Relaxed structures: Pm-3m CsAu(110) on C2/m SrBi2O4(100)

1 cell of CsAu(110) on 1 of SrBi2O4(100), with [001] along [010]; the film is strained by +3.0% and +1.4% in the plane and −1.5% along its normal. The learned potential PET-MAD placed the film on the substrate, for up to three pairs of terminations. DFT then relaxed up to 6 Å on each side of the interface, with the rest of the substrate held and the rest of the film rigid, and the same atoms of each slab alone.

The interface (8 Au, 8 Bi, 8 Cs, 16 O and 4 Sr atoms), relaxed in r2SCAN+rVV10:
44
Lattice="4.3374 0 0 0 6.0357 0 0 0 53.76" pbc="T T F"
Bi 2.169 3.102 7.042
O 0.003 3.734 7.34
O 2.171 5.21 7.387
Bi 4.337 5.894 7.468
O 2.171 2.382 8.937
O 0.001 5.843 9.481
Sr 0.001 3.428 10.101
Sr 2.17 0.557 10.623
O 2.169 4.189 11.251
O 0 1.597 11.791
Bi 2.169 4.112 13.265
O 2.169 0.244 13.418
O 0 4.797 13.412
Bi 0 0.891 13.705
Bi 0 3.786 16.593
O 2.169 4.433 16.88
O 0 5.916 16.886
Bi 2.169 0.565 17.033
O 0 3.08 18.508
O 2.17 0.491 19.044
Sr 2.171 4.107 19.646
Sr 0.002 1.259 20.21
O 0.004 4.867 20.815
O 2.172 2.311 21.379
Bi 0.006 4.83 22.82
O 0.006 0.944 22.86
O 2.175 5.481 23.121
Bi 2.173 1.597 23.295
Au 0.036 1.7 26.154
Cs 2.204 4.707 26.225
Cs 2.213 1.743 29.083
Au 0.044 4.769 29.105
Au 0.048 1.75 32.005
Cs 2.216 4.767 32.005
Cs 2.216 1.75 34.938
Au 0.048 4.767 34.938
Au 0.048 1.75 37.87
Cs 2.216 4.767 37.87
Cs 2.216 1.75 40.803
Au 0.048 4.767 40.803
Cs 2.217 4.769 43.687
Au 0.042 1.752 43.785
Au 0.047 4.765 46.517
Cs 2.219 1.749 46.701

The strained slab of Pm-3m CsAu(110) alone (8 Au and 8 Cs atoms), relaxed in r2SCAN+rVV10:
16
Lattice="4.3374 0 0 0 6.0357 0 0 0 33.6" pbc="T T F"
Cs 2.234 4.79 6.502
Au 0.062 1.768 6.691
Au 0.057 4.788 9.418
Cs 2.233 1.769 9.52
Au 0.063 1.767 12.402
Cs 2.232 4.785 12.402
Cs 2.232 1.767 15.335
Au 0.063 4.785 15.335
Au 0.063 1.767 18.267
Cs 2.232 4.785 18.267
Cs 2.232 1.767 21.2
Au 0.063 4.785 21.2
Cs 2.233 4.786 24.084
Au 0.057 1.77 24.182
Au 0.062 4.782 26.914
Cs 2.234 1.766 27.099
